Relaxed surfaces of NdNi2As2 (I4/mmm)

Miller indices refer to the conventional cell with roughly a = 4.1 Å, c = 9.9 Å. A slab's termination, or an adsorbate's site, needn't be the most stable one. Unless it was free, the lattice is the bulk crystal's, which may come from another functional.

A (103) slab (12 As, 6 Nd and 12 Ni atoms), relaxed in r2SCAN:
30
Lattice="4.0823 0 0 -2.0412 7.8999 0 0 0 29.7055" pbc="T T F"
Ni 2.04 1.525 8.196
As -0.002 7.052 8.169
As -0.001 2.502 8.286
Nd 2.04 4.83 8.549
Ni -0.002 0.125 8.747
Ni 0 6.218 10.482
As 0 3.906 10.754
Nd 2.041 1.546 10.954
As 2.041 7.132 11.035
Ni 2.041 4.796 11.551
Ni -0.001 3.075 12.981
As -0.001 0.761 13.364
Nd 0 6.317 13.577
As 2.041 3.925 13.761
Ni 2.04 1.608 14.103
Ni 2.042 7.841 15.603
As 2.042 5.524 15.944
Nd 0 3.132 16.129
As 2.042 0.788 16.342
Ni 0.001 6.374 16.725
Ni 2.042 4.654 18.154
As 2.041 2.317 18.671
Nd 0 0.003 18.751
As 0 5.543 18.952
Ni 0 3.231 19.224
Ni 2.043 1.424 20.959
Nd 2.042 4.619 21.156
As 0.001 6.947 21.42
Ni 0.001 0.024 21.51
As 0.002 2.397 21.537

A (112) slab (12 As, 6 Nd and 12 Ni atoms), relaxed in r2SCAN:
30
Lattice="5.7733 0 0 0 5.7657 0 0 0 29.3503" pbc="T T F"
As 0 3.194 7.603
Nd 2.887 4.275 8.516
Ni 1.232 1.547 8.683
Ni 4.541 1.547 8.683
As 0 5.372 8.968
As 2.887 1.634 10.193
Ni 1.393 5.7 10.864
Ni 4.38 5.7 10.864
Nd 0 2.888 10.988
As 2.887 4.032 11.576
As 0 0.258 12.748
Nd 2.887 1.414 13.408
Ni 1.478 4.325 13.439
Ni 4.296 4.325 13.439
As 0 2.606 14.076
As 2.887 4.575 15.275
Nd 0 0.001 15.942
Ni 1.409 2.856 15.911
Ni 4.364 2.856 15.911
As 2.887 1.157 16.603
As 0 3.149 17.774
Nd 2.887 4.293 18.362
Ni 1.493 1.48 18.486
Ni 4.28 1.48 18.486
As 0 5.547 19.158
As 2.887 1.809 20.382
Ni 1.654 5.634 20.667
Ni 4.119 5.634 20.667
Nd 0 2.906 20.834
As 2.887 3.987 21.747

A (215) slab (16 As, 8 Nd and 16 Ni atoms), relaxed in r2SCAN:
40
Lattice="8.1593 0 0 -3.0531 7.5666 0 0 0 25.6246" pbc="T T F"
As 5.274 0.87 7.792
Ni 3.115 0.285 8.24
As 1.667 2.19 8.32
Nd 2.044 5.217 8.319
Ni 3.92 2.524 8.718
As -0.883 5.878 8.757
Nd -1.047 2.884 9.433
Ni 5.154 5.462 9.41
Ni 0.961 0.293 9.528
As 3.811 7.327 9.516
Ni 2.005 3.144 10.529
As 4.25 3.769 10.556
Nd 4.075 0.538 10.895
As 0.773 5.052 11.109
Ni 3.055 5.724 11.108
Ni 7.188 0.665 11.662
As 1.264 1.276 11.723
Nd -2.001 5.763 12.181
Ni 0.001 3.174 12.295
As 5.929 2.542 12.385
As 3.241 6.688 13.24
Ni 1.009 6.055 13.329
Nd 3.012 3.466 13.443
As 2.8 0.386 13.901
Ni 5.035 0.998 13.962
Ni 6.115 3.505 14.517
As 0.238 4.177 14.516
Nd -0.012 1.124 14.729
As 4.92 5.46 15.069
Ni -0.994 6.085 15.095
Ni 3.103 1.37 16.097
As 5.358 1.903 16.109
Ni 4.016 3.768 16.214
Nd 2.058 6.345 16.191
As 1.893 3.351 16.867
Ni 5.249 6.705 16.907
Nd -1.034 4.012 17.306
As -0.656 7.04 17.304
Ni 0.948 1.377 17.384
As 6.949 0.793 17.833

A (102) slab (14 As, 7 Nd and 14 Ni atoms), relaxed in r2SCAN:
35
Lattice="4.0823 0 0 0 12.8959 0 0 0 26.47" pbc="T T F"
As 0 4.918 7.789
Nd 2.041 2.601 8.617
Ni 2.041 5.491 8.64
As 0 0.287 8.896
Ni 2.041 12.209 9.009
As 2.041 9.872 9.26
Ni 0 10.915 9.829
Nd 0 7.697 9.966
Ni 0 4.492 10.13
As 0 2.24 10.948
As 2.041 5.359 10.886
Ni 2.041 9.635 11.627
Ni 2.041 3.136 11.668
Nd 2.041 12.871 11.699
As 0 10.582 12.225
As 2.041 7.487 12.482
Nd 0 5.142 13.235
Ni 0 8.414 13.158
Ni 0 1.87 13.312
As 2.041 2.798 13.988
As 0 12.598 14.245
Ni 2.041 0.65 14.842
Ni 2.041 7.149 14.802
Nd 2.041 10.309 14.771
As 0 8.044 15.522
As 2.041 4.926 15.584
Ni 0 5.792 16.34
Nd 0 2.588 16.504
Ni 0 12.265 16.641
As 2.041 0.412 17.21
Ni 2.041 10.971 17.461
As 0 9.997 17.574
Ni 2.041 4.793 17.83
Nd 2.041 7.683 17.853
As 0 5.367 18.681

A (113) slab (40 As, 20 Nd and 40 Ni atoms), relaxed in r2SCAN:
100
Lattice="11.5465 0 0 2.8866 13.2151 0 0 0 26.4223" pbc="T T F"
As 2.81 4.642 7.868
As 8.738 4.658 7.874
Nd 11.553 0.187 7.975
As 2.785 0.806 8.535
As 8.766 0.811 8.512
Ni 1.485 2.805 8.572
Ni 10.065 2.814 8.562
Ni 3.905 2.843 8.762
Ni 7.65 2.85 8.758
As 2.945 10.427 8.843
Nd 11.554 5.555 8.943
As 8.592 10.338 8.915
Nd 5.777 5.552 8.963
As 2.948 6.606 9.553
As 8.619 6.578 9.6
Ni 4.242 8.571 9.581
Ni 7.315 8.513 9.657
Ni 9.765 8.561 9.714
Ni 13.346 8.606 9.657
Nd 5.782 11.284 9.932
Nd 11.538 11.29 9.91
As 5.779 2.618 9.979
As 11.542 2.685 10.251
Ni 4.248 0.865 10.378
Ni 7.319 0.865 10.366
Ni 1.441 0.862 10.536
Ni 10.084 0.867 10.522
As 8.669 12.324 10.563
As 2.876 12.262 10.794
As 11.575 8.401 11.02
Nd 2.845 3.786 11.141
Nd 8.701 3.793 11.15
As 5.735 8.269 11.224
Ni 1.505 6.642 11.42
Ni 10.095 6.628 11.437
Ni 4.196 6.492 11.553
Ni 7.309 6.518 11.56
As 5.772 4.757 11.893
As 11.563 4.883 11.992
Nd 2.908 9.462 12.218
Nd 8.641 9.451 12.245
As 8.642 0.844 12.328
As 2.905 0.863 12.324
Ni 7.337 12.344 12.478
Ni 9.998 12.295 12.485
Ni 4.307 12.249 12.637
Ni 12.999 12.205 12.638
As 5.864 10.516 12.981
As 11.457 10.465 12.99
Nd 5.781 1.891 13.145
Nd 11.539 1.866 13.278
As 2.795 6.457 13.441
As 8.749 6.507 13.432
Ni 4.353 4.723 13.786
Ni 7.208 4.767 13.784
Ni 1.323 4.628 13.945
Ni 10.208 4.677 13.937
As 2.869 2.894 14.099
As 8.677 2.913 14.094
Nd 5.752 7.51 14.204
Nd 11.566 7.521 14.178
As 8.644 12.089 14.431
As 2.888 12.215 14.529
Ni 4.464 10.48 14.869
Ni 12.897 10.454 14.862
Ni 7.154 10.33 15.003
Ni 10.111 10.344 14.986
As 2.925 8.703 15.198
Nd 5.815 13.186 15.282
Nd 11.505 13.179 15.272
As 8.631 8.571 15.402
As 5.784 4.71 15.628
Ni 4.332 2.895 15.886
Ni 7.235 2.89 15.9
As 11.537 4.648 15.859
Ni 1.525 2.892 16.044
Ni 10.001 2.892 16.056
As 5.778 1.072 16.172
As 11.54 1.139 16.443
Nd 2.878 5.688 16.49
Nd 8.669 5.682 16.513
Ni 10.441 8.411 16.708
Ni 4.418 8.401 16.842
Ni 6.86 8.366 16.766
Ni 12.892 8.459 16.766
As 11.587 10.394 16.823
As 5.712 10.366 16.87
As 11.615 6.634 17.507
Nd 2.883 11.42 17.459
Nd 8.652 11.417 17.479
As 5.715 6.545 17.58
Ni 1.868 0.913 17.66
Ni 9.67 0.907 17.664
Ni 7.255 0.943 17.861
Ni 4.288 0.952 17.851
As 8.554 2.946 17.91
As 2.989 2.95 17.888
Nd 5.766 3.569 18.447
As 11.469 12.314 18.548
As 5.85 12.33 18.554

A (110) slab (20 As, 10 Nd and 20 Ni atoms), relaxed in r2SCAN:
50
Lattice="5.7733 0 0 0 9.9822 0 0 0 29.9532" pbc="T T F"
As 0 3.712 7.643
As 0 6.27 7.643
Nd 2.887 4.991 7.947
Ni 1.253 2.73 9.341
Ni 4.52 2.73 9.341
Ni 1.253 7.252 9.341
Ni 4.52 7.252 9.341
Nd 2.887 0 10.635
As 0 1.278 10.597
As 2.887 3.56 10.647
As 2.887 6.422 10.647
As 0 8.704 10.597
Nd 0 4.991 10.728
Ni 1.409 2.427 12.099
Ni 4.364 2.427 12.099
Ni 1.409 7.556 12.099
Ni 4.364 7.556 12.099
As 2.887 1.311 13.518
As 0 3.634 13.548
Nd 2.887 4.991 13.526
As 0 6.348 13.548
As 2.887 8.671 13.518
Nd 0 0 13.559
Ni 1.485 2.496 14.977
Ni 4.288 2.496 14.977
Ni 1.485 7.487 14.977
Ni 4.288 7.487 14.977
Nd 2.887 0 16.427
As 0 1.357 16.405
As 2.887 3.68 16.435
Nd 0 4.991 16.395
As 2.887 6.302 16.435
As 0 8.625 16.405
Ni 1.409 2.564 17.854
Ni 4.364 2.564 17.854
Ni 1.409 7.418 17.854
Ni 4.364 7.418 17.854
Nd 0 0 19.225
As 2.887 1.431 19.306
Nd 2.887 4.991 19.319
As 2.887 8.551 19.306
As 0 3.713 19.356
As 0 6.27 19.356
Ni 1.253 2.261 20.612
Ni 4.52 2.261 20.612
Ni 1.253 7.721 20.612
Ni 4.52 7.721 20.612
Nd 2.887 0 22.006
As 0 1.279 22.31
As 0 8.704 22.31
